Relaxed surfaces of Ta3N2Au2 (P63/mmc)

Miller indices refer to the conventional cell with roughly a = 2.9 Å, c = 25.4 Å. A slab's termination, or an adsorbate's site, needn't be the most stable one. Unless it was free, the lattice is the bulk crystal's, which may come from another functional.

A (0001) slab (4 Au, 4 N and 6 Ta atoms), relaxed in RPBE:
14
Lattice="2.9685 0 0 -1.4842 2.5708 0 0 0 38.5546" pbc="T T F"
Au 0 1.714 7.46
Ta 0 0 9.818
N 1.484 0.857 11.309
Ta 0 0 12.744
N 1.484 0.857 14.183
Ta 0 0 15.663
Au 0 1.714 18.034
Au 1.484 0.857 20.521
Ta 0 0 22.891
N 0 1.714 24.372
Ta 0 0 25.811
N 0 1.714 27.245
Ta 0 0 28.736
Au 1.484 0.857 31.095

A (0001) slab with CO added as an adsorbate (28 Au, 1 C, 28 N, 1 O and 42 Ta atoms), relaxed in RPBE with the first 49 atoms held:
100
Lattice="-1.4842 7.7124 0 -7.4212 2.5708 0 0 0 38.5546" pbc="T T F"
Au -2.968 1.714 6.21
Au -7.421 4.285 6.21
Au -4.453 4.285 6.21
Au -1.484 4.285 6.21
Au -5.937 6.855 6.21
Au -2.968 6.855 6.21
Au -7.421 9.426 6.21
Ta 0 0 8.568
Ta -4.453 2.571 8.568
Ta -1.484 2.571 8.568
Ta -5.937 5.142 8.568
Ta -2.968 5.142 8.568
Ta -7.421 7.712 8.568
Ta -4.453 7.712 8.568
N -1.484 0.857 10.059
N -5.937 3.428 10.059
N -2.968 3.428 10.059
N -7.421 5.999 10.059
N -4.453 5.999 10.059
N -1.484 5.999 10.059
N -5.937 8.569 10.059
Ta 0 0 11.494
Ta -4.453 2.571 11.494
Ta -1.484 2.571 11.494
Ta -5.937 5.142 11.494
Ta -2.968 5.142 11.494
Ta -7.421 7.712 11.494
Ta -4.453 7.712 11.494
N -1.484 0.857 12.933
N -5.937 3.428 12.933
N -2.968 3.428 12.933
N -7.421 5.999 12.933
N -4.453 5.999 12.933
N -1.484 5.999 12.933
N -5.937 8.569 12.933
Ta 0 0 14.413
Ta -4.453 2.571 14.413
Ta -1.484 2.571 14.413
Ta -5.937 5.142 14.413
Ta -2.968 5.142 14.413
Ta -7.421 7.712 14.413
Ta -4.453 7.712 14.413
Au -2.968 1.714 16.784
Au -7.421 4.285 16.784
Au -4.453 4.285 16.784
Au -1.484 4.285 16.784
Au -5.937 6.855 16.784
Au -2.968 6.855 16.784
Au -7.421 9.426 16.784
Au -1.484 0.857 19.272
Au -5.937 3.427 19.271
Au -2.969 3.428 19.272
Au -7.421 5.999 19.271
Au -4.452 5.998 19.271
Au -1.484 5.999 19.271
Au -5.937 8.569 19.272
Ta 0 -0.001 21.648
Ta -4.453 2.571 21.647
Ta -1.484 2.571 21.647
Ta -5.937 5.142 21.645
Ta -2.968 5.142 21.648
Ta -7.422 7.713 21.648
Ta -4.453 7.712 21.647
N -2.968 1.714 23.127
N -7.422 4.284 23.126
N -4.452 4.284 23.126
N -1.485 4.285 23.129
N -5.937 6.856 23.126
N -2.968 6.856 23.129
N -7.421 9.426 23.129
Ta 0 0 24.568
Ta -4.454 2.57 24.566
Ta -1.485 2.572 24.566
Ta -5.937 5.142 24.56
Ta -2.969 5.141 24.568
Ta -7.421 7.712 24.568
Ta -4.451 7.712 24.566
N -2.968 1.714 25.999
N -7.42 4.288 26
N -4.457 4.284 26
N -1.484 4.286 26.005
N -5.935 6.852 26
N -2.967 6.854 26.005
N -7.423 9.426 26.005
Ta -4.438 2.582 27.495
Ta -1.482 2.553 27.495
Ta -5.937 5.142 27.475
Ta -2.96 5.152 27.493
Ta -7.435 7.715 27.493
Ta -4.469 7.719 27.495
Ta -8.901 10.27 27.493
Au -1.494 0.869 29.837
Au -5.919 3.448 29.834
Au -2.974 3.413 29.837
Au -7.413 5.973 29.834
Au -4.479 6.004 29.834
Au -5.922 8.572 29.837
Au -1.484 5.999 30.004
C -1.484 5.999 32.055
O -1.484 5.999 33.204
